Relaxed structures from a DFT study of these cases:
- pseudomorphic Zn on bare TiC(100)
- Zn (P63/mmc)

They can include metastable forms and reference structures, such as a clean host or a free molecule. Learned potentials proposed many of the starting structures, and made any amorphous part.

Whole layers (C4Ti4Zn), relaxed in r2SCAN+rVV10 with the first 4 atoms held:
9
Lattice="2.5421 -1.6947 0 1.6947 2.5421 0 0 0 28.5" pbc="T T F"
Ti 0 0 2
C 2.118 0.424 2
C 0 0 4.16
Ti 2.118 0.424 4.16
Ti 0 0 6.294
C 2.118 0.424 6.33
Ti 2.118 0.424 8.405
C 0 0 8.48
Zn 0 0 10.519

Whole layers (C4Ti4Zn), relaxed in r2SCAN+rVV10 with the first 4 atoms held:
9
Lattice="2.5421 -1.6947 0 1.6947 2.5421 0 0 0 28.5" pbc="T T F"
Ti 0 0 2
C 2.118 0.424 2
C 0 0 4.16
Ti 2.118 0.424 4.16
Ti 0 0 6.295
C 2.118 0.424 6.323
Ti 2.118 0.424 8.401
C 0 0 8.513
Zn 2.118 0.424 11.246

Whole layers (C4Ti4Zn), relaxed in r2SCAN+rVV10 with the first 4 atoms held:
9
Lattice="2.5421 -1.6947 0 1.6947 2.5421 0 0 0 28.5" pbc="T T F"
Ti 0 0 2
C 2.118 0.424 2
C 0 0 4.16
Ti 2.118 0.424 4.16
Ti 0 0 6.293
C 2.118 0.424 6.325
Ti 2.118 0.424 8.392
C 0 0 8.554
Zn 1.271 -0.848 10.637

Whole layers (C4Ti4Zn), relaxed in PBEsol with the first 4 atoms held:
9
Lattice="2.5421 -1.6947 0 1.6947 2.5421 0 0 0 28.5" pbc="T T F"
Ti 0 0 2
C 2.118 0.424 2
C 0 0 4.16
Ti 2.118 0.424 4.16
Ti 0 0 6.273
C 2.118 0.424 6.306
C 0 0 8.437
Ti 2.118 0.424 8.366
Zn 0 0 10.461

Whole layers (C4Ti4Zn), relaxed in rev-vdW-DF2 with the first 4 atoms held:
9
Lattice="2.5421 -1.6947 0 1.6947 2.5421 0 0 0 28.5" pbc="T T F"
Ti 0 0 2
C 2.118 0.424 2
C 0 0 4.16
Ti 2.118 0.424 4.16
Ti 0 0 6.291
C 2.118 0.424 6.326
Ti 2.118 0.424 8.399
C 0 0 8.483
Zn 0 0 10.551

Whole layers (C4Ti4Zn), relaxed in RPBE with the first 4 atoms held:
9
Lattice="2.5421 -1.6947 0 1.6947 2.5421 0 0 0 28.5" pbc="T T F"
Ti 0 0 2
C 2.118 0.424 2
C 0 0 4.16
Ti 2.118 0.424 4.16
Ti 0 0 6.32
C 2.118 0.424 6.36
Ti 2.118 0.424 8.458
C 0 0 8.553
Zn 0 0 10.662

Whole layers (C4Ti4Zn2), relaxed in r2SCAN+rVV10 with the first 4 atoms held:
10
Lattice="2.5421 -1.6947 0 1.6947 2.5421 0 0 0 28.5" pbc="T T F"
Ti 0 0 2
C 2.118 0.424 2
C 0 0 4.16
Ti 2.118 0.424 4.16
Ti 0 0 6.301
C 2.118 0.424 6.32
Ti 2.118 0.424 8.413
C 0 0 8.497
Zn 2.118 0.424 11.396
Zn 0 0 12.806

Whole layers (C4Ti4Zn2), relaxed in PBEsol with the first 4 atoms held:
10
Lattice="2.5421 -1.6947 0 1.6947 2.5421 0 0 0 28.5" pbc="T T F"
Ti 0 0 2
C 2.118 0.424 2
C 0 0 4.16
Ti 2.118 0.424 4.16
Ti 0 0 6.276
C 2.118 0.424 6.306
C 0 0 8.424
Ti 2.118 0.424 8.367
Zn 0 0 10.434
Zn 2.118 0.424 11.737

Whole layers (C4Ti4Zn2), relaxed in rev-vdW-DF2 with the first 4 atoms held:
10
Lattice="2.5421 -1.6947 0 1.6947 2.5421 0 0 0 28.5" pbc="T T F"
Ti 0 0 2
C 2.118 0.424 2
C 0 0 4.16
Ti 2.118 0.424 4.16
Ti 0 0 6.293
C 2.118 0.424 6.325
Ti 2.118 0.424 8.398
C 0 0 8.469
Zn 0 0 10.508
Zn 2.118 0.424 11.927

Whole layers (C4Ti4Zn2), relaxed in RPBE with the first 4 atoms held:
10
Lattice="2.5421 -1.6947 0 1.6947 2.5421 0 0 0 28.5" pbc="T T F"
Ti 0 0 2
C 2.118 0.424 2
C 0 0 4.16
Ti 2.118 0.424 4.16
Ti 0 0 6.323
C 2.118 0.424 6.359
C 0 0 8.544
Ti 2.118 0.424 8.455
Zn 0 0 10.621
Zn 2.118 0.424 12.181

Whole layers (C4Ti4Zn2), relaxed in r2SCAN+rVV10 with the first 4 atoms held:
10
Lattice="2.5421 -1.6947 0 1.6947 2.5421 0 0 0 28.5" pbc="T T F"
Ti 0 0 2
C 2.118 0.424 2
C 0 0 4.16
Ti 2.118 0.424 4.16
Ti 0 0 6.297
C 2.118 0.424 6.328
Ti 2.118 0.424 8.405
C 0 0 8.464
Zn 0 0 10.49
Zn 2.118 0.424 11.796

Whole layers (C4Ti4Zn3), relaxed in r2SCAN+rVV10 with the first 4 atoms held:
11
Lattice="2.5421 -1.6947 0 1.6947 2.5421 0 0 0 28.5" pbc="T T F"
Ti 0 0 2
C 2.118 0.424 2
C 0 0 4.16
Ti 2.118 0.424 4.16
Ti 0 0 6.277
C 2.119 0.424 6.33
Ti 2.119 0.424 8.373
C 0.001 0.001 8.605
Zn 1.272 -0.847 10.599
Zn 0.848 1.272 12.137
Zn 1.272 -0.846 13.547

Whole layers (C4Ti4Zn3), relaxed in PBEsol with the first 4 atoms held:
11
Lattice="2.5421 -1.6947 0 1.6947 2.5421 0 0 0 28.5" pbc="T T F"
Ti 0 0 2
C 2.118 0.424 2
C 0 0 4.16
Ti 2.118 0.424 4.16
Ti 0 0 6.268
C 2.118 0.424 6.311
C 0 0 8.443
Ti 2.118 0.424 8.35
Zn 0 0 10.436
Zn 2.118 0.424 11.903
Zn 0 0 13.294

Whole layers (C4Ti4Zn3), relaxed in rev-vdW-DF2 with the first 4 atoms held:
11
Lattice="2.5421 -1.6947 0 1.6947 2.5421 0 0 0 28.5" pbc="T T F"
Ti 0 0 2
C 2.118 0.424 2
C 0 0 4.16
Ti 2.118 0.424 4.16
Ti 0 0 6.285
C 2.118 0.424 6.331
Ti 2.118 0.424 8.384
C 0 0 8.488
Zn 0 0 10.509
Zn 2.118 0.424 12.008
Zn 0 0 13.512

Whole layers (C4Ti4Zn3), relaxed in RPBE with the first 4 atoms held:
11
Lattice="2.5421 -1.6947 0 1.6947 2.5421 0 0 0 28.5" pbc="T T F"
Ti 0 0 2
C 2.118 0.424 2
C 0 0 4.16
Ti 2.118 0.424 4.16
Ti 0 0 6.313
C 2.118 0.424 6.366
Ti 2.118 0.424 8.444
C 0 0 8.562
Zn 0 0 10.62
Zn 2.118 0.424 12.2
Zn 0 0 13.808

Whole layers (C4Ti4Zn3), relaxed in r2SCAN+rVV10 with the first 4 atoms held:
11
Lattice="2.5421 -1.6947 0 1.6947 2.5421 0 0 0 28.5" pbc="T T F"
Ti 0 0 2
C 2.118 0.424 2
C 0 0 4.16
Ti 2.118 0.424 4.16
Ti 0 0 6.286
C 2.118 0.424 6.336
Ti 2.118 0.424 8.387
C 0 0 8.489
Zn 0 0 10.491
Zn 2.118 0.424 11.958
Zn 0 0 13.341
